Relaxed point defects in Na2Sn2Ge2O7 (P-3)

Each is one defect in a periodic cell, named by the atoms that it adds and removes. Nearby atoms may have rearranged, and its site needn't be the most stable one. Unless it was free, the lattice is the bulk crystal's, which may come from another functional.

Ge in place of one O atom (Ge13Na12O41Sn12, charge +2), loosely relaxed in r2SCAN:
78
Lattice="8.2435 4.7594 0 0 9.5188 0 0 0 14.8682" pbc="T T T"
O 8.206 4.957 0.033
Sn 5.467 6.441 0.885
Sn 8.172 11.248 0.891
Sn 2.655 1.7 1.041
Ge 2.696 4.854 1.703
Ge 5.423 9.612 1.74
Ge 8.157 4.881 1.82
O 1.041 5.252 2.163
O 3.792 6.161 2.154
O 5.964 8 2.23
O 6.579 10.863 2.206
O 6.484 5.211 2.291
O 0.439 8.012 2.252
O 3.801 9.998 2.332
O 1.04 1.351 2.408
O 3.158 3.279 2.361
Na 2.648 8.076 3.118
Na 8.188 8.195 3.087
Na 5.412 3.221 3.17
Na 5.158 6.466 3.894
Na 0.014 6.548 4.024
Na 2.602 1.602 4.203
O 1.444 3.686 5.038
O 4.31 8.407 5.006
O 7.132 9.552 5.033
O 4.413 4.495 5.073
O 2.232 6.436 5.104
O 4.762 11.231 5.232
O 1.59 9.169 5.306
O 7.101 12.926 5.263
Ge 2.745 4.8 5.489
Ge 5.437 9.639 5.548
Ge 8.228 14.078 6.043
Ge 6.888 6.587 6.131
Sn 5.402 3.243 6.449
Sn 2.857 7.94 6.429
Sn 0.044 3.998 6.55
O 2.53 4.504 7.287
O 5.689 9.374 7.335
O 0.136 8.482 7.697
Sn 2.801 10.918 8.328
Sn 5.838 6.168 8.549
Sn 0.141 6.195 8.578
Ge 2.876 4.567 9.063
Ge 5.555 9.409 9.128
O 4.039 5.867 9.391
Ge 0.156 9.179 9.39
O 1.185 1.06 9.632
O 3.395 2.976 9.592
O 3.901 9.696 9.627
O 6.666 10.689 9.644
O 1.29 4.94 9.737
O 6.148 7.819 9.68
O 6.736 4.872 9.815
O 0.661 7.603 10.011
Na 2.914 7.783 10.727
Na 5.525 12.56 10.728
Na 0.098 3.115 10.77
Na 2.795 11.053 11.659
Na 5.592 6.315 11.846
Na 0.055 6.342 11.891
O 1.64 3.489 12.536
O 4.438 4.379 12.485
O 2.304 6.357 12.548
O 7.8 6.376 12.55
O 4.398 8.253 12.521
O 5.026 11.127 12.516
O 1.692 9.163 12.614
O 7.178 9.162 12.602
O 7.15 13.047 12.614
Ge 2.791 4.734 13.026
Ge 0.042 9.535 13.127
Ge 5.512 9.519 13.057
Sn 0.056 3.161 13.902
Sn 2.812 7.918 13.889
Sn 5.496 12.686 13.87
O 2.845 4.651 14.808
O 5.29 9.553 14.829

Ge in place of one O atom (Ge13Na12O41Sn12, charge -2), loosely relaxed in r2SCAN:
78
Lattice="8.2435 4.7594 0 0 9.5188 0 0 0 14.8682" pbc="T T T"
O 5.671 9.337 0.026
O 3.062 4.753 0.079
Sn 8.116 11.281 0.943
Sn 2.5 1.61 1.027
Sn 5.167 6.527 1.243
Ge 2.581 4.76 1.818
Ge 5.411 9.615 1.777
Ge 7.964 4.872 1.922
O 0.879 5.081 2.179
O 3.73 9.915 2.242
O 6.487 10.923 2.271
O 3.091 3.154 2.361
O 0.318 7.989 2.42
O 1.025 1.236 2.497
O 5.873 8.08 2.529
O 3.563 6.013 2.583
O 6.361 5.298 2.673
Na 5.357 3.272 3.238
Na 8.104 7.933 3.236
Na 2.566 8.055 3.227
Na 8.132 11.134 4.11
Na 2.667 1.627 4.178
Na 5.382 6.421 4.353
O 7.115 9.193 5.134
O 4.916 11.145 5.143
O 7.044 13.033 5.133
O 1.562 3.546 5.16
O 4.352 4.44 5.193
O 2.115 6.412 5.225
O 4.28 8.301 5.192
O 1.605 9.214 5.168
O 7.644 6.406 5.251
Ge 8.176 4.772 5.638
Ge 5.456 9.538 5.632
Ge 2.694 4.805 5.664
Sn 5.462 3.181 6.462
Sn 2.67 7.985 6.497
Sn 8.207 7.999 6.483
O 5.564 9.513 7.419
O 8.162 14.109 7.415
O 2.717 4.78 7.455
Sn 2.834 11.069 8.327
Sn 0.058 6.321 8.408
Sn 5.532 6.301 8.426
Ge 2.793 4.717 9.241
Ge 0.047 9.479 9.199
Ge 5.544 9.492 9.211
O 1.178 1.267 9.535
O 3.344 3.095 9.656
O 1.146 5.093 9.744
O 6.631 5.062 9.699
O 3.944 5.957 9.744
O 0.638 7.885 9.672
O 6.06 7.879 9.704
O 3.871 9.82 9.66
O 6.684 10.742 9.702
Na 0.094 3.178 10.593
Na 2.889 7.847 10.711
Na 5.554 12.614 10.705
Na 2.798 11.051 11.589
Na 0.149 6.2 11.668
Na 5.705 6.271 11.696
O 8.12 6.339 12.104
O 7.277 12.878 12.259
O 1.844 9.041 12.351
O 1.851 3.47 12.471
O 7.23 9.056 12.544
O 5.023 10.968 12.453
O 4.578 4.349 12.591
O 2.348 6.278 12.645
O 4.486 8.107 12.653
Ge 0.155 9.45 12.821
Ge 2.932 4.682 13.144
Ge 5.584 9.429 13.091
Sn 0.179 3.035 13.796
Sn 5.803 12.62 13.828
Sn 2.769 7.914 13.892
Ge 7.171 5.39 14.675

Ge in place of one O atom (Ge13Na12O41Sn12, charge +1, atomic moments summing to 0.7 μB), loosely relaxed in r2SCAN:
78
Lattice="8.2435 4.7594 0 0 9.5188 0 0 0 14.8682" pbc="T T T"
O 8.179 4.913 0.042
Sn 5.446 6.413 0.884
Sn 8.149 11.214 0.905
Sn 2.623 1.669 1.026
Ge 2.667 4.824 1.697
Ge 5.4 9.58 1.738
Ge 8.131 4.846 1.829
O 3.751 6.146 2.123
O 1.01 5.199 2.174
O 5.94 7.968 2.224
O 6.555 10.828 2.214
O 3.152 3.246 2.326
O 6.456 5.18 2.293
O 0.413 7.978 2.268
O 3.769 9.958 2.304
O 1.017 1.319 2.405
Na 5.413 3.17 3.215
Na 2.607 8.076 3.167
Na 8.17 8.148 3.161
Na 5.019 6.424 3.902
Na 0.035 6.471 4.077
Na 2.62 1.584 4.235
O 4.395 4.383 5.03
O 4.28 8.394 4.993
O 7.145 9.447 5.023
O 1.496 3.588 5.114
O 2.279 6.386 5.076
O 4.8 11.18 5.181
O 1.57 9.164 5.251
O 7.147 12.824 5.276
Ge 2.759 4.755 5.546
Ge 5.453 9.587 5.533
Ge 6.708 6.491 6.035
Ge 8.194 14.108 5.974
Sn 5.426 3.177 6.442
Sn 2.808 7.928 6.419
Sn 0.007 3.826 6.597
O 2.79 4.621 7.342
O 5.665 9.361 7.328
O 0.213 8.762 7.686
Sn 2.818 11.008 8.365
Sn 5.82 6.207 8.526
Sn 0.186 6.283 8.511
Ge 2.911 4.651 9.124
Ge 5.589 9.452 9.122
Ge 0.183 9.298 9.402
O 4.087 5.928 9.522
O 3.418 3.047 9.649
O 3.932 9.751 9.632
O 1.226 1.166 9.709
O 6.166 7.853 9.667
O 6.716 10.698 9.662
O 1.32 5.031 9.768
O 6.756 4.971 9.832
O 0.667 7.721 10.017
Na 0.13 3.15 10.718
Na 2.91 7.809 10.701
Na 5.574 12.58 10.705
Na 2.799 11.07 11.631
Na 5.597 6.318 11.739
Na 0.054 6.333 11.763
O 1.633 3.497 12.524
O 4.436 4.398 12.501
O 2.284 6.371 12.549
O 4.393 8.257 12.516
O 5.02 11.137 12.519
O 7.783 6.381 12.561
O 1.697 9.196 12.644
O 7.177 9.176 12.591
O 7.152 13.042 12.618
Ge 2.78 4.746 13.014
Ge 5.509 9.524 13.046
Ge 0.034 0.021 13.131
Sn 0.051 3.174 13.887
Sn 5.495 3.174 13.87
Sn 2.808 7.921 13.886
O 2.791 4.652 14.796
O 5.311 9.551 14.822

Ge in place of one O atom (Ge13Na12O41Sn12, charge -1, atomic moments summing to 0.6 μB), loosely relaxed in r2SCAN:
78
Lattice="8.2435 4.7594 0 0 9.5188 0 0 0 14.8682" pbc="T T T"
O 5.732 9.424 0.032
O 3.017 4.718 0.085
Sn 8.137 11.264 0.985
Sn 2.531 1.578 1.067
Sn 5.164 6.523 1.254
Ge 2.596 4.74 1.841
Ge 5.44 9.605 1.796
Ge 7.997 4.851 1.975
O 0.89 5.052 2.177
O 3.754 9.88 2.252
O 6.499 10.926 2.284
O 3.108 3.136 2.375
O 0.349 7.973 2.447
O 1.039 1.233 2.522
O 5.918 8.058 2.506
O 6.36 5.266 2.643
O 3.582 6.002 2.581
Na 5.358 3.253 3.281
Na 8.129 7.932 3.285
Na 2.592 8.035 3.287
Na 2.673 1.628 4.236
Na 8.138 11.13 4.17
Na 5.405 6.394 4.373
O 7.113 9.19 5.142
O 4.919 11.142 5.147
O 7.043 13.039 5.126
O 1.556 3.553 5.16
O 4.351 4.431 5.193
O 2.125 6.41 5.226
O 7.656 6.401 5.245
O 4.286 8.293 5.189
O 1.614 9.21 5.177
Ge 8.183 4.767 5.64
Ge 5.454 9.535 5.637
Ge 2.696 4.801 5.669
Sn 5.466 3.18 6.466
Sn 2.681 7.978 6.505
Sn 8.207 7.993 6.488
O 5.548 9.518 7.424
O 8.155 14.087 7.411
O 2.713 4.765 7.457
Sn 2.834 11.072 8.334
Sn 0.054 6.317 8.402
Sn 5.523 6.304 8.404
Ge 2.789 4.721 9.24
Ge 0.041 9.474 9.187
Ge 5.54 9.492 9.21
O 1.177 1.252 9.541
O 3.326 3.099 9.676
O 1.144 5.094 9.749
O 6.626 5.072 9.686
O 3.942 5.96 9.738
O 0.621 7.881 9.678
O 6.043 7.874 9.699
O 3.879 9.844 9.689
O 6.687 10.733 9.711
Na 0.069 3.161 10.496
Na 5.553 12.634 10.613
Na 2.871 7.863 10.665
Na 0.136 6.228 11.609
Na 5.653 6.294 11.62
Na 2.803 11.071 11.562
O 8.071 6.35 12.082
O 7.241 12.906 12.221
O 1.835 9.06 12.324
O 1.822 3.477 12.523
O 7.222 9.09 12.517
O 5.027 11.017 12.533
O 4.542 4.377 12.571
O 2.322 6.299 12.655
O 4.48 8.144 12.661
Ge 0.147 9.449 12.769
Ge 5.588 9.445 13.109
Ge 2.907 4.712 13.159
Sn 0.131 3.012 13.686
Sn 5.766 12.65 13.747
Sn 2.756 7.943 13.882
Ge 7.247 5.344 14.697

Ge in place of one Na atom (Ge13Na11O42Sn12, charge +3), loosely relaxed in r2SCAN:
78
Lattice="8.2435 4.7594 0 0 9.5188 0 0 0 14.8682" pbc="T T T"
O 2.674 4.786 0.001
O 5.506 9.455 -0.001
Sn 0.027 6.303 1.032
Sn 5.528 6.344 1.024
Sn 2.743 11.092 1.025
Ge 2.763 4.752 1.779
Ge 0.013 9.501 1.776
Ge 5.498 9.509 1.778
O 1.163 1.209 2.334
O 3.29 3.143 2.282
O 6.601 5.089 2.289
O 3.895 6.015 2.273
O 0.535 7.89 2.281
O 5.989 7.897 2.327
O 3.846 9.862 2.293
O 6.632 10.767 2.286
O 1.128 5.127 2.359
Na 2.752 7.931 3.229
Na 5.499 12.69 3.228
Ge 0.015 3.188 3.653
Na 5.413 6.269 4.213
Na 2.866 11.054 4.214
Na 8.232 11.233 4.223
O 1.51 3.495 5.107
O 4.342 4.339 5.147
O 2.226 6.368 5.146
O 7.772 6.469 5.11
O 4.378 8.258 5.137
O 7.225 9.084 5.109
O 1.661 9.176 5.142
O 5.077 11.107 5.141
O 7.083 13.118 5.146
Ge 0.016 0.054 5.63
Ge 2.701 4.745 5.632
Ge 5.544 9.483 5.628
Sn 2.759 7.935 6.448
Sn 5.5 12.688 6.463
Sn 0.006 3.167 6.701
O 2.541 4.591 7.402
O 8.201 5.021 7.402
O 5.737 9.426 7.4
Sn 5.489 6.321 8.406
Sn 2.766 11.107 8.412
Sn 8.223 11.112 8.407
Ge 0.002 0.038 9.192
Ge 2.704 4.738 9.195
Ge 5.53 9.49 9.192
O 3.843 6.008 9.636
O 0.538 7.937 9.628
O 3.861 9.839 9.642
O 1.161 1.262 9.719
O 3.269 3.144 9.712
O 1.063 5.125 9.72
O 6.583 5.103 9.713
O 6.013 7.873 9.711
O 6.628 10.773 9.714
Na 2.744 7.933 10.607
Na 5.491 3.172 10.653
Na 8.238 7.926 10.668
Na 2.734 1.585 11.605
Na 5.487 6.35 11.6
Na 8.233 11.1 11.602
O 1.633 9.164 12.54
O 1.601 3.492 12.583
O 4.39 4.417 12.59
O 2.216 6.365 12.554
O 7.697 6.371 12.583
O 4.348 8.268 12.558
O 7.14 9.173 12.567
O 4.951 11.13 12.604
O 7.101 13.011 12.608
Ge 2.728 4.759 13.084
Ge 8.234 4.763 13.083
Ge 5.484 9.516 13.083
Sn 2.725 7.936 13.81
Sn 8.221 7.937 13.841
Sn 5.473 3.182 13.853
O 0.063 9.553 14.866

Ge in place of one Na atom (Ge13Na11O42Sn12, charge +1), loosely relaxed in r2SCAN:
78
Lattice="8.2435 4.7594 0 0 9.5188 0 0 0 14.8682" pbc="T T T"
O 2.67 4.773 0.015
O 0.046 9.521 0.009
O 5.496 9.456 0.012
Sn 2.728 1.586 0.984
Sn 5.495 6.353 0.985
Sn 8.236 11.091 0.993
Ge 2.746 4.756 1.795
Ge 5.482 9.518 1.793
Ge 8.235 14.265 1.791
O 3.249 3.145 2.312
O 6.588 5.117 2.306
O 3.884 6.004 2.302
O 0.502 7.896 2.308
O 3.834 9.885 2.304
O 6.634 10.748 2.319
O 1.145 1.214 2.353
O 1.102 5.124 2.37
O 5.969 7.906 2.355
Na 5.492 3.173 3.215
Na 2.746 7.935 3.202
Ge 0.018 3.205 3.473
Na 5.424 6.298 4.18
Na 2.84 11.055 4.183
Na 8.24 11.213 4.196
O 1.544 3.5 5.064
O 4.365 4.364 5.146
O 2.232 6.368 5.129
O 7.753 6.441 5.087
O 4.375 8.271 5.13
O 7.213 9.115 5.077
O 1.657 9.174 5.135
O 7.094 13.092 5.147
O 5.048 11.114 5.151
Ge 0.011 0.046 5.626
Ge 2.714 4.747 5.616
Ge 5.543 9.493 5.622
Sn 2.758 7.933 6.44
Sn 5.505 12.694 6.468
Sn 0.014 3.168 6.59
O 2.543 4.608 7.39
O 8.204 5.005 7.403
O 5.748 9.417 7.398
Sn 2.741 1.592 8.399
Sn 5.493 6.334 8.4
Sn 8.22 11.105 8.399
Ge 2.707 4.74 9.188
Ge 8.239 4.791 9.198
Ge 5.521 9.493 9.193
O 3.841 6.008 9.642
O 0.534 7.934 9.643
O 3.85 9.833 9.633
O 1.146 1.262 9.727
O 3.27 3.148 9.704
O 1.063 5.113 9.715
O 6.578 5.099 9.711
O 6.017 7.883 9.72
O 6.619 10.772 9.716
Na -0.001 3.172 10.714
Na 2.747 7.93 10.659
Na 5.492 12.687 10.683
Na 0.004 6.337 11.636
Na 5.498 6.341 11.638
Na 2.747 11.101 11.638
O 1.617 3.493 12.581
O 4.407 4.407 12.601
O 2.237 6.359 12.561
O 7.72 6.364 12.587
O 4.368 8.267 12.555
O 1.657 9.159 12.559
O 7.165 9.168 12.591
O 4.977 11.119 12.592
O 7.115 13.019 12.583
Ge 2.744 4.753 13.089
Ge 0.009 9.516 13.084
Ge 5.506 9.507 13.086
Sn 0.009 3.163 13.901
Sn 2.757 7.926 13.869
Sn 5.506 12.682 13.891

Ge in place of one Na atom (Ge13Na11O42Sn12, charge +2, atomic moments summing to 0.8 μB), loosely relaxed in r2SCAN:
78
Lattice="8.2435 4.7594 0 0 9.5188 0 0 0 14.8682" pbc="T T T"
O 2.673 4.784 0.004
O 5.502 9.453 0.002
O 0.063 9.553 0.001
Sn 2.734 1.582 1.009
Sn 0.014 6.309 1.012
Sn 5.522 6.351 1.007
Ge 2.757 4.758 1.782
Ge 0.01 9.501 1.78
Ge 5.488 9.512 1.782
O 1.172 1.192 2.342
O 3.266 3.146 2.293
O 6.602 5.107 2.294
O 3.902 6.007 2.276
O 0.515 7.886 2.281
O 5.956 7.898 2.338
O 3.84 9.881 2.291
O 6.636 10.754 2.294
O 1.128 5.151 2.357
Na 2.749 7.931 3.225
Na 5.497 12.691 3.227
Ge 0.016 3.186 3.628
Na 5.411 6.28 4.207
Na 0 6.458 4.21
Na 2.858 11.046 4.211
O 1.522 3.492 5.101
O 4.35 4.342 5.137
O 2.232 6.362 5.125
O 7.768 6.461 5.112
O 4.381 8.265 5.124
O 7.228 9.09 5.109
O 1.661 9.173 5.131
O 5.076 11.105 5.134
O 7.091 13.111 5.13
Ge 0.018 0.047 5.629
Ge 2.71 4.745 5.627
Ge 5.545 9.484 5.628
Sn 2.762 7.928 6.445
Sn 5.51 12.687 6.465
Sn 0.016 3.162 6.697
O 2.551 4.616 7.398
O 8.203 4.998 7.402
O 5.726 9.422 7.402
Sn 2.75 1.592 8.403
Sn 5.487 6.331 8.401
Sn 8.219 11.11 8.399
Ge 2.704 4.74 9.196
Ge 8.238 4.795 9.198
Ge 5.522 9.495 9.197
O 3.843 6.005 9.65
O 0.529 7.935 9.642
O 3.853 9.842 9.644
O 1.147 1.263 9.728
O 3.265 3.148 9.715
O 1.061 5.117 9.721
O 6.578 5.104 9.718
O 6.011 7.883 9.724
O 6.623 10.772 9.722
Na 2.746 7.932 10.604
Na 5.494 3.172 10.653
Na 8.235 7.929 10.685
Na 2.738 1.585 11.596
Na 5.489 6.347 11.596
Na 8.24 11.101 11.594
O 1.643 9.163 12.545
O 1.606 3.49 12.589
O 4.396 4.413 12.595
O 2.222 6.364 12.555
O 7.703 6.372 12.589
O 4.354 8.266 12.557
O 7.15 9.173 12.581
O 4.959 11.128 12.601
O 7.107 13.015 12.602
Ge 2.734 4.758 13.084
Ge 8.242 4.763 13.083
Ge 5.49 9.514 13.083
Sn 2.735 7.933 13.829
Sn 5.485 3.176 13.868
Sn 8.23 7.934 13.867

Sn in place of one O atom (Ge12Na12O41Sn13, charge +2), loosely relaxed in r2SCAN:
78
Lattice="8.2435 4.7594 0 0 9.5188 0 0 0 14.8682" pbc="T T T"
Sn 5.49 6.353 0.852
Sn 8.202 11.124 0.941
Sn 2.729 1.615 1.022
Ge 2.724 4.74 1.733
Ge 8.186 4.8 1.752
Ge 5.46 9.511 1.77
O 3.812 6.077 2.101
O 5.972 7.883 2.236
O 1.076 1.272 2.338
O 1.086 5.138 2.25
O 6.518 5.128 2.257
O 0.443 7.945 2.29
O 6.652 10.701 2.289
O 3.272 3.184 2.371
O 3.842 9.91 2.354
Na 2.701 7.985 3.016
Na 8.201 8.039 3.09
Na 5.624 12.566 3.226
Na 5.097 6.377 3.847
Na 0.277 6.24 4.074
Na 2.841 11.091 4.198
O 1.857 9.011 4.994
Ge 0.116 9.357 5.021
O 2.622 6.297 5.093
O 4.593 8.22 5.165
O 7.367 9.306 5.153
O 5.02 11.106 5.231
O 7.405 12.606 5.162
O 1.858 3.571 5.253
O 4.824 4.493 5.484
Ge 5.665 9.522 5.65
Ge 3.088 4.744 5.769
Sn 6.734 6.38 6.314
Sn 2.906 7.921 6.396
Sn 5.88 12.469 6.56
Sn 0.362 3.817 6.701
O 7.907 4.929 7.313
O 2.656 4.823 7.533
O 5.737 9.374 7.456
Sn 2.689 1.594 8.376
Sn 8.171 11.052 8.47
Sn 5.289 6.36 8.751
Ge 8.115 4.805 9.111
Ge 5.455 9.526 9.232
Ge 2.655 4.718 9.354
O 0.479 7.952 9.527
O 1.034 1.268 9.621
O 3.772 9.839 9.627
O 3.229 3.109 9.741
O 0.996 5.085 9.804
O 6.503 5.086 9.81
O 6.577 10.783 9.758
O 5.929 7.936 9.863
O 3.717 6.002 9.954
Na 2.624 8.004 10.731
Na 5.447 3.152 10.766
Na 8.167 7.886 10.776
Na 2.69 1.586 11.653
Na 8.165 11.062 11.741
Na 5.424 6.366 11.884
O 1.539 3.508 12.516
O 1.589 9.161 12.541
O 4.348 4.399 12.565
O 2.148 6.359 12.629
O 7.672 6.375 12.56
O 4.269 8.288 12.562
O 7.078 9.157 12.592
O 4.914 11.132 12.564
O 7.055 13.019 12.578
Ge 2.687 4.736 13.063
Ge 8.186 4.764 13.061
Ge 5.422 9.522 13.079
Sn 5.436 3.163 13.895
Sn 8.21 7.931 13.889
Sn 2.673 7.956 13.894
O 2.683 4.537 14.837
O 8.229 4.813 14.848
O 5.365 9.532 14.863

Sn in place of one O atom (Ge12Na12O41Sn13, charge -2), loosely relaxed in r2SCAN:
78
Lattice="8.2435 4.7594 0 0 9.5188 0 0 0 14.8682" pbc="T T T"
O 2.602 4.727 0.081
Sn 5.716 6.182 1.019
Sn 2.636 1.569 1.096
Sn 8.226 10.909 1.096
Ge 5.422 9.478 1.772
Ge 2.824 4.692 1.876
Ge 0.124 9.412 2.023
O 6.064 7.889 2.22
O 4.01 5.935 2.29
O 3.754 9.724 2.303
O 3.392 3.116 2.42
O 6.476 10.762 2.361
O 1.213 5.053 2.502
O 6.704 5.08 2.545
O 1.175 1.235 2.622
O 0.498 7.745 2.597
Na 0.011 3.14 3.342
Na 2.769 7.782 3.29
Na 5.559 12.675 3.317
Na 5.558 6.288 4.248
Na 2.748 11.062 4.296
Na 8.23 11.075 4.299
O 4.334 8.238 5.117
O 7.126 9.117 5.093
O 4.976 11.116 5.147
O 1.597 3.465 5.227
O 4.4 4.409 5.201
O 2.222 6.352 5.201
O 7.088 13.01 5.17
O 7.688 6.325 5.416
O 1.648 9.189 5.354
Ge 5.483 9.494 5.601
Ge 2.735 4.733 5.684
Ge 8.21 14.209 5.858
Sn 2.791 7.892 6.525
Sn 5.505 12.673 6.501
Sn 8.202 7.997 6.571
O 5.48 9.401 7.392
O 2.719 4.733 7.472
O 8.006 13.825 7.58
Sn 2.931 1.703 8.205
Sn 5.596 6.317 8.448
Sn 0.012 6.393 8.354
O 1.005 1.539 8.84
Ge 5.47 9.534 9.177
Ge 2.731 4.787 9.26
Ge 0.17 9.561 9.393
O 3.802 9.912 9.645
O 6.59 10.82 9.642
O 3.279 3.168 9.717
O 3.907 6.02 9.727
O 0.618 7.832 9.685
O 5.991 7.949 9.741
O 1.076 5.115 9.754
O 6.702 5.206 9.799
Na 5.499 3.245 10.526
Na 8.224 7.921 10.62
Na 2.732 8.002 10.727
O 0.995 9.89 11.101
Na 2.835 1.744 11.531
Na 0.032 6.434 11.593
Na 5.322 6.401 11.571
O 6.924 13.244 12.21
Ge 8.141 5.036 12.507
O 7.364 6.656 12.492
O 4.32 8.434 12.468
O 4.928 11.259 12.539
O 1.539 3.517 12.602
O 4.318 4.474 12.612
O 2.271 6.408 12.634
O 7.156 9.417 12.691
Ge 2.665 4.765 13.149
Ge 5.455 9.666 13.057
Sn 5.611 3.332 13.778
Sn 8.139 7.989 13.934
Sn 3.407 7.56 14.187
Sn 0.889 8.713 14.57
O 5.183 9.48 14.836

Sn in place of one O atom (Ge12Na12O41Sn13, charge -4), loosely relaxed in r2SCAN:
78
Lattice="8.2435 4.7594 0 0 9.5188 0 0 0 14.8682" pbc="T T T"
Sn 6.809 4.448 0.502
Sn 5.258 6.82 0.525
Sn 0.214 6.448 0.962
Sn 2.773 11.022 0.952
Ge 2.94 4.759 1.702
Ge 5.674 9.633 1.723
O 3.506 3.135 2.126
O 1.277 5.006 2.243
O 6.161 7.983 2.169
O 4.075 5.994 2.28
Ge 0.254 9.422 2.326
O 4.031 9.932 2.306
O 1.014 7.784 2.436
O 6.823 10.796 2.39
O 1.378 1.286 2.546
Na 0.11 3.244 3.231
Na 3.089 7.905 3.212
Na 5.555 12.602 3.353
O 7.376 4.638 3.727
Na 5.618 6.34 4.058
Na 0.132 6.379 4.188
Na 2.851 11.101 4.222
O 2.307 6.388 5.105
O 4.396 8.295 5.114
O 1.603 9.21 5.077
O 1.667 3.51 5.167
O 4.482 4.393 5.206
O 7.23 9.23 5.183
O 4.978 11.14 5.206
O 7.614 6.495 5.347
Ge 8.11 4.761 5.471
Ge 2.805 4.782 5.631
Ge 5.552 9.524 5.639
O 7.243 12.736 5.807
Sn 2.676 8.016 6.407
Sn 0.061 3.208 6.566
Sn 5.396 3.122 6.664
O 0.268 0.246 7.351
O 2.714 4.854 7.427
O 5.547 9.462 7.427
Sn 2.652 1.617 8.318
Sn 5.431 6.415 8.316
Sn 8.224 11.071 8.354
Ge 8.228 4.802 9.087
Ge 2.714 4.781 9.223
Ge 5.423 9.528 9.214
O 6.54 5.107 9.539
O 0.465 7.935 9.609
O 3.727 9.822 9.604
O 1.098 1.275 9.721
O 3.218 3.156 9.671
O 1.059 5.12 9.744
O 3.836 6.069 9.675
O 5.95 7.921 9.738
O 6.577 10.779 9.687
Na 5.438 3.203 10.487
Na 8.174 7.925 10.717
Na 2.601 7.928 10.76
Na 2.528 1.514 11.595
Na 5.389 6.372 11.56
Na 8.066 11.086 11.622
O 4.834 10.898 12.207
O 4.183 4.495 12.265
O 6.839 12.964 12.3
O 7.611 6.319 12.368
O 2.006 6.393 12.55
O 1.41 9.13 12.512
O 7.041 9.095 12.536
O 1.494 3.484 12.569
O 4.183 8.21 12.618
Ge 7.952 4.677 13.049
Ge 2.595 4.794 13.013
Ge 5.38 9.436 13.052
Sn 5.067 3.002 13.557
Sn 8.046 7.771 13.905
Sn 2.46 7.963 13.995
O 2.992 4.986 14.772
O 5.594 9.959 14.795

Sn in place of one O atom (Ge12Na12O41Sn13, charge +1, atomic moments summing to 0.6 μB), loosely relaxed in r2SCAN:
78
Lattice="8.2435 4.7594 0 0 9.5188 0 0 0 14.8682" pbc="T T T"
O 5.387 9.523 0
Sn 5.488 6.349 0.878
Sn 2.711 1.586 1.016
Sn 8.193 11.111 0.95
Ge 2.707 4.731 1.732
Ge 8.187 4.778 1.765
Ge 5.456 9.5 1.78
O 3.809 6.05 2.122
O 1.072 1.26 2.336
O 3.235 3.158 2.338
O 1.068 5.118 2.26
O 6.516 5.104 2.258
O 0.47 7.926 2.277
O 5.968 7.875 2.26
O 3.824 9.879 2.343
O 6.628 10.714 2.289
Na 2.719 7.936 3.101
Na 8.217 8.012 3.19
Na 5.534 12.569 3.23
Na 5.102 6.254 3.909
Na 0.218 6.218 4.107
Na 2.802 11.063 4.237
O 1.86 8.939 5.036
Ge 0.127 9.343 5.039
O 4.576 4.242 5.125
O 2.487 6.236 5.107
O 7.29 9.257 5.13
O 7.332 12.633 5.102
O 4.557 8.118 5.225
O 4.954 11.026 5.202
O 1.713 3.467 5.292
Ge 2.966 4.648 5.705
Ge 5.603 9.464 5.656
Sn 6.779 6.305 6.347
Sn 2.853 7.811 6.442
Sn 5.735 12.536 6.442
Sn 0.214 3.782 6.745
O 8.035 4.884 7.37
O 3.054 4.867 7.503
O 5.778 9.405 7.461
Sn 2.702 1.634 8.382
Sn 8.221 11.204 8.41
Sn 5.338 6.419 8.76
Ge 8.164 4.836 9.169
Ge 5.497 9.58 9.235
Ge 2.711 4.762 9.278
O 3.808 9.887 9.633
O 1.069 1.325 9.667
O 1.056 5.164 9.71
O 0.502 8.005 9.685
O 6.622 10.842 9.733
O 3.229 3.151 9.752
O 6.538 5.138 9.837
O 5.959 8.003 9.904
O 3.769 6.022 9.96
Na 5.468 3.191 10.731
Na 2.665 8.019 10.732
Na 8.217 7.963 10.726
Na 2.689 1.618 11.626
Na 8.196 11.123 11.647
Na 5.449 6.387 11.847
O 1.551 3.535 12.509
O 4.365 4.425 12.577
O 2.159 6.386 12.621
O 7.688 6.395 12.566
O 4.291 8.299 12.575
O 1.612 9.19 12.567
O 7.101 9.199 12.592
O 4.922 11.15 12.57
O 7.067 13.039 12.585
Ge 2.698 4.763 13.054
Ge 8.2 4.783 13.069
Ge 5.44 9.541 13.081
Sn 5.45 3.18 13.896
Sn 2.692 7.966 13.903
Sn 8.223 7.958 13.882
O 2.67 4.577 14.831
O 8.215 4.815 14.858
